Relaxed structures from a DFT study of interstitial Cl at the 30° Shockley partial in Si (Fd-3m)

They can include metastable forms and reference structures, such as a clean host or a free molecule. Learned potentials proposed many of the starting structures, and made any amorphous part.

The defect in the dipole's cell (ClSi576, charge -1), relaxed in r2SCAN:
577
Lattice="20.5541 -18.8822 0.9265 19.5229 18.8822 -0.7957 0 0 15.3992" pbc="T T T"
Si 11.992 9.036 -0.318
Si 27.569 9.818 -0.265
Si 16.499 5.889 -0.151
Si 25.385 6.664 -0.176
Si 25.363 9.014 -0.185
Si 14.233 9.817 -0.201
Si 14.257 12.185 -0.178
Si 16.55 3.533 -0.085
Si 23.228 3.526 -0.072
Si 23.174 5.879 -0.125
Si 18.725 6.668 -0.123
Si 18.707 9.025 -0.137
Si 20.931 9.806 -0.134
Si 20.94 12.163 -0.105
Si 23.159 12.948 -0.131
Si 16.501 12.957 -0.113
Si 23.196 15.305 -0.065
Si 21.019 2.739 -0.047
Si 16.56 15.316 -0.04
Si 18.804 16.108 -0.015
Si 12.379 -0.412 0.14
Si 18.911 -0.399 0.081
Si 14.549 0.389 0.067
Si 21.115 0.384 0.061
Si 25.752 -2.744 0.248
Si 12.422 -2.78 0.266
Si 28.088 -6.654 0.403
Si 10.288 -6.039 0.435
Si 10.284 -3.73 0.436
Si 30.325 -3.429 0.438
Si 30.321 -5.82 0.51
Si 8.049 -6.732 0.555
Si 5.879 -2.773 0.671
Si 5.956 -0.391 0.848
Si 32.605 -2.707 0.86
Si 3.793 0.41 0.94
Si 39.559 -0.406 1.069
Si 37.369 0.396 1.122
Si 4.066 2.765 1.162
Si 6.334 3.532 1.243
Si 32.835 -0.37 1.332
Si 6.378 5.897 1.319
Si 33.115 3.587 1.437
Si 33.132 5.927 1.48
Si 8.627 6.653 1.518
Si 28.705 6.7 1.602
Si 28.689 9.041 1.627
Si 10.877 9.848 1.581
Si 9.188 -0.626 1.716
Si 10.95 2.696 1.68
Si 30.913 2.826 1.67
Si 13.136 5.883 1.68
Si 26.507 5.884 1.736
Si 15.357 9.033 1.737
Si 24.254 9.797 1.749
Si 13.173 3.519 1.761
Si 26.556 3.53 1.785
Si 19.842 5.88 1.81
Si 15.367 6.671 1.758
Si 22.06 6.662 1.8
Si 22.038 9.015 1.787
Si 17.59 9.811 1.784
Si 24.255 12.146 1.775
Si 17.607 12.17 1.813
Si 19.838 12.954 1.83
Si 24.464 0.386 1.946
Si 17.678 2.744 1.862
Si 24.352 2.741 1.853
Si 19.896 3.525 1.867
Si 19.89 15.311 1.901
Si 22.116 16.107 1.884
Si 15.594 -0.401 2.041
Si 22.263 -0.401 1.982
Si 28.831 -0.357 1.959
Si 11.246 0.368 2.036
Si 17.798 0.39 2.003
Si 17.964 -16.117 2.096
Si 20.19 -15.32 2.079
Si 20.176 -3.537 2.113
Si 15.723 -2.756 2.128
Si 22.392 -2.755 2.117
Si 20.24 -12.963 2.15
Si 15.818 -12.166 2.204
Si 22.469 -12.178 2.167
Si 15.82 -9.817 2.229
Si 22.487 -9.819 2.196
Si 18.035 -9.03 2.192
Si 24.719 -9.038 2.244
Si 18.013 -6.677 2.179
Si 24.709 -6.676 2.222
Si 13.569 -5.91 2.242
Si 20.23 -5.892 2.169
Si 13.526 -3.556 2.192
Si 26.903 -3.519 2.215
Si 11.387 -9.073 2.347
Si 26.939 -5.883 2.3
Si 9.171 -2.886 2.327
Si 29.124 -2.688 2.297
Si 29.201 -9.846 2.402
Si 11.375 -6.734 2.37
Si 30.903 0.587 2.395
Si 31.451 -6.651 2.465
Si 6.943 -5.958 2.498
Si 6.962 -3.619 2.545
Si 33.704 -5.904 2.671
Si 33.754 -3.542 2.748
Si 7.26 0.366 2.697
Si 36.022 -2.772 2.825
Si 2.726 -0.406 2.859
Si 0.538 0.399 2.912
Si 36.319 -0.421 3.053
Si 34.161 0.379 3.154
Si 7.479 2.707 3.15
Si 34.207 2.758 3.318
Si 32.027 6.708 3.423
Si 9.748 3.436 3.536
Si 29.8 3.705 3.545
Si 9.753 5.828 3.477
Si 29.787 6.015 3.543
Si 11.993 9.034 3.534
Si 11.988 6.652 3.579
Si 27.582 9.807 3.578
Si 14.316 2.737 3.728
Si 27.656 2.762 3.719
Si 16.494 5.885 3.7
Si 23.181 5.881 3.722
Si 18.72 6.666 3.727
Si 25.394 6.67 3.667
Si 18.706 9.023 3.711
Si 25.368 9.02 3.662
Si 14.233 9.813 3.654
Si 20.931 9.807 3.715
Si 14.255 12.181 3.68
Si 20.946 12.164 3.743
Si 16.498 12.954 3.743
Si 23.169 12.95 3.716
Si 21.025 2.741 3.801
Si 16.542 3.527 3.766
Si 23.234 3.527 3.774
Si 16.556 15.314 3.821
Si 23.218 15.308 3.779
Si 18.796 16.106 3.843
Si 18.948 -0.397 3.92
Si 25.517 -0.398 3.918
Si 14.435 0.386 3.947
Si 21.15 0.388 3.9
Si 27.691 0.395 3.856
Si 21.279 -16.115 3.996
Si 16.886 -15.314 4.048
Si 23.52 -15.32 4.021
Si 19.053 -2.751 4.027
Si 12.224 -0.43 4.046
Si 16.919 -12.959 4.112
Si 23.577 -12.961 4.095
Si 19.138 -12.172 4.085
Si 19.146 -9.816 4.114
Si 21.369 -9.033 4.118
Si 21.349 -6.676 4.103
Si 16.901 -5.894 4.105
Si 23.574 -5.897 4.131
Si 16.846 -3.541 4.052
Si 23.523 -3.54 4.065
Si 12.414 -2.776 4.122
Si 25.743 -2.745 4.103
Si 25.819 -12.184 4.161
Si 12.508 -9.842 4.243
Si 25.845 -9.816 4.183
Si 14.712 -9.033 4.164
Si 14.691 -6.684 4.155
Si 28.085 -9.033 4.299
Si 28.093 -6.653 4.251
Si 10.245 -5.919 4.291
Si 10.225 -3.557 4.299
Si 30.342 -3.439 4.284
Si 8.046 -6.729 4.404
Si 30.332 -5.829 4.351
Si 5.921 -2.792 4.513
Si 6.138 -0.43 4.636
Si 32.63 -2.723 4.661
Si 3.933 0.392 4.744
Si 30.926 0.63 4.802
Si 32.994 -0.392 5.039
Si 39.519 -0.409 4.962
Si 37.333 0.393 5.025
Si 4.087 2.757 5.002
Si 6.349 3.522 5.076
Si 6.387 5.891 5.16
Si 33.138 3.615 5.259
Si 33.141 5.95 5.327
Si 30.931 2.888 5.396
Si 8.632 6.651 5.363
Si 10.876 9.849 5.431
Si 10.922 2.681 5.545
Si 13.127 5.871 5.534
Si 28.692 6.727 5.499
Si 28.684 9.061 5.501
Si 13.158 3.502 5.616
Si 26.54 3.547 5.637
Si 26.497 5.899 5.593
Si 15.362 6.661 5.61
Si 22.061 6.663 5.645
Si 15.356 9.024 5.588
Si 22.037 9.016 5.635
Si 17.591 9.805 5.634
Si 24.253 9.797 5.597
Si 24.25 12.145 5.628
Si 28.967 -0.353 5.718
Si 17.681 2.746 5.708
Si 24.342 2.746 5.709
Si 19.897 3.528 5.713
Si 19.843 5.882 5.657
Si 17.613 12.164 5.662
Si 19.844 12.951 5.677
Si 19.901 15.309 5.746
Si 22.129 16.107 5.725
Si 15.626 -0.401 5.845
Si 17.819 0.393 5.822
Si 24.431 0.391 5.833
Si 20.187 -15.318 5.936
Si 22.237 -0.401 5.855
Si 17.962 -16.118 5.955
Si 20.238 -12.96 6.004
Si 22.467 -12.172 6.02
Si 22.488 -9.813 6.047
Si 18.038 -9.026 6.044
Si 18.013 -6.673 6.033
Si 20.229 -5.891 6.022
Si 13.532 -3.558 6.04
Si 20.173 -3.537 5.965
Si 15.728 -2.755 5.969
Si 22.388 -2.754 5.97
Si 11.09 0.348 5.987
Si 15.827 -12.155 6.05
Si 15.823 -9.807 6.08
Si 24.721 -9.031 6.095
Si 24.715 -6.668 6.071
Si 13.574 -5.91 6.084
Si 26.949 -5.874 6.147
Si 26.917 -3.507 6.063
Si 29.153 -2.686 6.138
Si 11.387 -9.071 6.172
Si 11.378 -6.734 6.171
Si 29.203 -9.848 6.251
Si 31.446 -6.649 6.318
Si 9.145 -2.876 6.305
Si 6.937 -5.962 6.353
Si 6.945 -3.624 6.424
Si 33.694 -5.894 6.521
Si 33.731 -3.525 6.603
Si 35.999 -2.765 6.677
Si 2.794 -0.406 6.659
Si 0.605 0.398 6.724
Si 7.096 0.394 6.651
Si 36.18 -0.402 6.929
Si 9.145 -0.623 6.962
Si 33.977 0.414 7.032
Si 7.45 2.725 7.021
Si 34.165 2.779 7.166
Si 9.746 5.833 7.331
Si 32.028 6.718 7.272
Si 9.733 3.444 7.393
Si 29.839 3.58 7.376
Si 29.82 5.929 7.385
Si 11.985 6.653 7.429
Si 11.993 9.034 7.382
Si 27.566 9.825 7.434
Si 25.379 6.674 7.521
Si 25.36 9.021 7.514
Si 14.234 9.814 7.499
Si 14.258 12.182 7.522
Si 27.828 0.419 7.64
Si 14.33 2.737 7.575
Si 27.656 2.77 7.556
Si 16.549 3.533 7.615
Si 23.222 3.53 7.626
Si 16.499 5.889 7.55
Si 23.17 5.883 7.573
Si 18.726 6.668 7.577
Si 18.707 9.024 7.563
Si 20.932 9.805 7.566
Si 20.941 12.162 7.596
Si 23.161 12.947 7.569
Si 16.503 12.954 7.586
Si 23.198 15.304 7.636
Si 25.618 -0.391 7.733
Si 21.014 2.741 7.651
Si 16.561 15.313 7.66
Si 18.806 16.106 7.684
Si 21.296 -16.115 7.84
Si 12.379 -0.412 7.84
Si 18.903 -0.398 7.778
Si 14.549 0.389 7.767
Si 21.103 0.387 7.756
Si 16.867 -15.32 7.899
Si 23.534 -15.322 7.862
Si 23.584 -12.962 7.939
Si 19.132 -12.174 7.937
Si 16.837 -3.538 7.904
Si 23.53 -3.533 7.912
Si 19.044 -2.751 7.877
Si 16.91 -12.962 7.963
Si 25.826 -12.19 8.005
Si 19.146 -9.817 7.964
Si 25.847 -9.821 8.03
Si 14.706 -9.034 8.015
Si 21.37 -9.032 7.969
Si 14.681 -6.684 8.008
Si 21.354 -6.674 7.952
Si 16.891 -5.892 7.957
Si 23.58 -5.891 7.98
Si 12.422 -2.78 7.965
Si 25.755 -2.742 7.95
Si 12.493 -9.819 8.094
Si 28.085 -9.035 8.148
Si 28.089 -6.653 8.103
Si 10.289 -6.038 8.135
Si 10.285 -3.73 8.136
Si 30.329 -3.436 8.146
Si 30.325 -5.828 8.206
Si 8.048 -6.727 8.255
Si 5.882 -2.775 8.372
Si 32.604 -2.713 8.528
Si 5.961 -0.393 8.55
Si 3.8 0.409 8.642
Si 39.568 -0.408 8.765
Si 37.379 0.395 8.817
Si 4.069 2.765 8.863
Si 6.335 3.532 8.943
Si 32.845 -0.37 8.951
Si 6.379 5.897 9.019
Si 33.118 3.609 9.129
Si 33.134 5.946 9.177
Si 8.627 6.652 9.218
Si 30.9 2.899 9.325
Si 28.695 6.724 9.312
Si 28.685 9.059 9.333
Si 10.877 9.847 9.279
Si 9.19 -0.626 9.417
Si 10.95 2.695 9.38
Si 13.136 5.883 9.381
Si 26.499 5.901 9.433
Si 15.356 9.034 9.439
Si 24.344 2.746 9.549
Si 13.174 3.519 9.462
Si 26.542 3.551 9.482
Si 19.842 5.881 9.511
Si 15.367 6.671 9.459
Si 22.06 6.663 9.501
Si 22.038 9.016 9.488
Si 17.59 9.811 9.485
Si 24.254 9.798 9.451
Si 24.255 12.147 9.476
Si 17.607 12.17 9.514
Si 19.838 12.953 9.53
Si 28.826 -0.361 9.631
Si 24.451 0.39 9.633
Si 17.678 2.744 9.563
Si 19.895 3.526 9.568
Si 19.89 15.31 9.602
Si 22.116 16.106 9.584
Si 15.593 -0.4 9.741
Si 22.252 -0.4 9.67
Si 11.248 0.368 9.737
Si 17.797 0.391 9.703
Si 17.969 -16.117 9.795
Si 20.193 -15.32 9.778
Si 20.173 -3.536 9.81
Si 15.723 -2.755 9.828
Si 22.388 -2.752 9.814
Si 20.241 -12.963 9.85
Si 15.822 -12.158 9.903
Si 22.471 -12.177 9.867
Si 15.821 -9.81 9.929
Si 22.488 -9.817 9.896
Si 18.037 -9.027 9.892
Si 24.72 -9.036 9.944
Si 18.014 -6.675 9.879
Si 24.71 -6.673 9.922
Si 13.57 -5.908 9.943
Si 20.23 -5.891 9.869
Si 13.526 -3.554 9.892
Si 26.904 -3.516 9.917
Si 30.904 0.637 9.871
Si 11.387 -9.068 10.05
Si 26.942 -5.881 10.001
Si 9.172 -2.887 10.028
Si 29.129 -2.688 10.001
Si 29.202 -9.847 10.102
Si 11.375 -6.73 10.072
Si 31.451 -6.653 10.166
Si 6.944 -5.959 10.201
Si 6.964 -3.62 10.247
Si 33.7 -5.897 10.364
Si 33.741 -3.532 10.446
Si 7.263 0.365 10.399
Si 36.014 -2.772 10.518
Si 2.728 -0.407 10.557
Si 0.541 0.398 10.609
Si 36.302 -0.418 10.729
Si 34.137 0.378 10.806
Si 7.48 2.707 10.851
Si 34.197 2.756 11.004
Si 32.026 6.706 11.125
Si 9.749 3.436 11.236
Si 29.79 3.707 11.234
Si 9.754 5.829 11.177
Si 29.784 6.015 11.241
Si 11.992 9.036 11.234
Si 11.988 6.654 11.278
Si 27.582 9.807 11.289
Si 14.317 2.737 11.428
Si 27.643 2.767 11.4
Si 16.494 5.885 11.401
Si 23.182 5.881 11.423
Si 18.721 6.666 11.428
Si 25.393 6.672 11.372
Si 18.706 9.024 11.412
Si 25.368 9.021 11.365
Si 14.231 9.822 11.352
Si 20.931 9.807 11.416
Si 14.25 12.192 11.38
Si 20.945 12.165 11.444
Si 16.495 12.958 11.442
Si 23.169 12.95 11.417
Si 27.663 0.404 11.517
Si 21.025 2.741 11.501
Si 16.543 3.527 11.467
Si 23.233 3.527 11.476
Si 16.548 15.317 11.52
Si 23.217 15.308 11.48
Si 18.79 16.107 11.54
Si 18.95 -0.397 11.619
Si 25.499 -0.397 11.596
Si 14.437 0.386 11.649
Si 21.152 0.388 11.598
Si 21.279 -16.115 11.696
Si 16.881 -15.318 11.741
Si 23.521 -15.32 11.721
Si 19.053 -2.751 11.726
Si 12.225 -0.429 11.747
Si 16.916 -12.962 11.809
Si 23.578 -12.961 11.795
Si 19.135 -12.174 11.784
Si 19.144 -9.818 11.813
Si 21.367 -9.034 11.818
Si 21.348 -6.678 11.802
Si 16.901 -5.894 11.805
Si 23.573 -5.897 11.83
Si 16.846 -3.541 11.752
Si 23.518 -3.541 11.76
Si 12.415 -2.776 11.823
Si 25.734 -2.742 11.798
Si 25.819 -12.184 11.86
Si 12.507 -9.843 11.945
Si 25.845 -9.816 11.883
Si 14.711 -9.034 11.864
Si 14.691 -6.684 11.856
Si 28.085 -9.033 11.999
Si 28.094 -6.652 11.953
Si 10.245 -5.919 11.994
Si 10.226 -3.557 12
Si 30.344 -3.439 11.989
Si 8.046 -6.729 12.11
Si 30.333 -5.828 12.051
Si 5.921 -2.792 12.214
Si 6.137 -0.43 12.337
Si 30.931 0.589 12.275
Si 32.629 -2.711 12.363
Si 3.93 0.392 12.445
Si 39.507 -0.407 12.649
Si 32.995 -0.378 12.702
Si 37.318 0.395 12.71
Si 4.086 2.757 12.702
Si 6.348 3.522 12.776
Si 6.387 5.891 12.86
Si 30.926 2.816 13.047
Si 33.125 3.587 12.956
Si 33.136 5.927 13.024
Si 8.632 6.652 13.063
Si 10.875 9.853 13.131
Si 10.923 2.682 13.245
Si 13.126 5.872 13.234
Si 28.702 6.705 13.211
Si 28.689 9.044 13.207
Si 28.981 -0.349 13.342
Si 13.158 3.504 13.316
Si 26.546 3.538 13.337
Si 26.501 5.891 13.293
Si 15.361 6.664 13.309
Si 22.062 6.662 13.347
Si 15.355 9.028 13.286
Si 22.037 9.015 13.336
Si 17.589 9.807 13.333
Si 24.253 9.795 13.3
Si 24.25 12.143 13.33
Si 17.683 2.745 13.409
Si 24.346 2.743 13.409
Si 19.9 3.527 13.415
Si 19.845 5.881 13.358
Si 17.61 12.167 13.361
Si 19.841 12.953 13.376
Si 19.896 15.311 13.444
Si 22.125 16.108 13.424
Si 15.629 -0.402 13.546
Si 17.824 0.392 13.524
Si 24.437 0.388 13.53
Si 20.182 -15.319 13.634
Si 22.242 -0.402 13.553
Si 17.954 -16.118 13.653
Si 20.235 -12.962 13.703
Si 15.82 -12.165 13.749
Si 22.465 -12.174 13.72
Si 22.486 -9.815 13.747
Si 18.035 -9.03 13.743
Si 18.011 -6.677 13.733
Si 20.228 -5.893 13.722
Si 13.533 -3.559 13.741
Si 20.173 -3.538 13.664
Si 15.729 -2.756 13.669
Si 22.388 -2.755 13.67
Si 11.089 0.349 13.687
Si 15.82 -9.816 13.779
Si 24.718 -9.034 13.795
Si 24.712 -6.672 13.771
Si 13.574 -5.913 13.785
Si 26.944 -5.877 13.846
Si 26.906 -3.511 13.753
Si 29.13 -2.682 13.819
Si 11.388 -9.076 13.875
Si 11.379 -6.738 13.872
Si 29.203 -9.846 13.951
Si 31.444 -6.644 14.023
Si 9.144 -2.875 14.006
Si 6.937 -5.961 14.056
Si 6.944 -3.624 14.125
Si 33.689 -5.879 14.225
Si 33.724 -3.507 14.316
Si 35.996 -2.757 14.379
Si 2.783 -0.404 14.356
Si 0.59 0.398 14.42
Si 7.095 0.395 14.351
Si 36.18 -0.394 14.622
Si 9.143 -0.623 14.66
Si 7.45 2.726 14.721
Si 33.975 0.396 14.754
Si 34.16 2.762 14.868
Cl 30.908 -0.224 15.024
Si 9.746 5.834 15.031
Si 32.027 6.696 14.972
Si 9.733 3.445 15.092
Si 29.862 3.488 15.079
Si 29.835 5.861 15.084
Si 11.984 6.655 15.129
Si 27.824 0.391 15.317
Si 14.33 2.737 15.274
Si 27.658 2.738 15.253
Si 25.615 -0.393 15.438
Si 21.29 -16.115 15.538
Si 16.857 -15.324 15.598
Si 23.53 -15.323 15.561
Si 23.582 -12.963 15.638
Si 19.129 -12.177 15.636
Si 16.838 -3.541 15.604
Si 23.529 -3.537 15.612
Si 19.046 -2.753 15.578
Si 16.908 -12.967 15.662
Si 25.824 -12.191 15.705
Si 19.144 -9.82 15.664
Si 25.845 -9.822 15.73
Si 14.704 -9.042 15.714
Si 21.367 -9.034 15.668
Si 14.68 -6.691 15.708
Si 21.353 -6.677 15.652
Si 16.89 -5.895 15.656
Si 23.578 -5.894 15.68
Si 12.492 -9.836 15.794
Si 28.083 -9.035 15.847
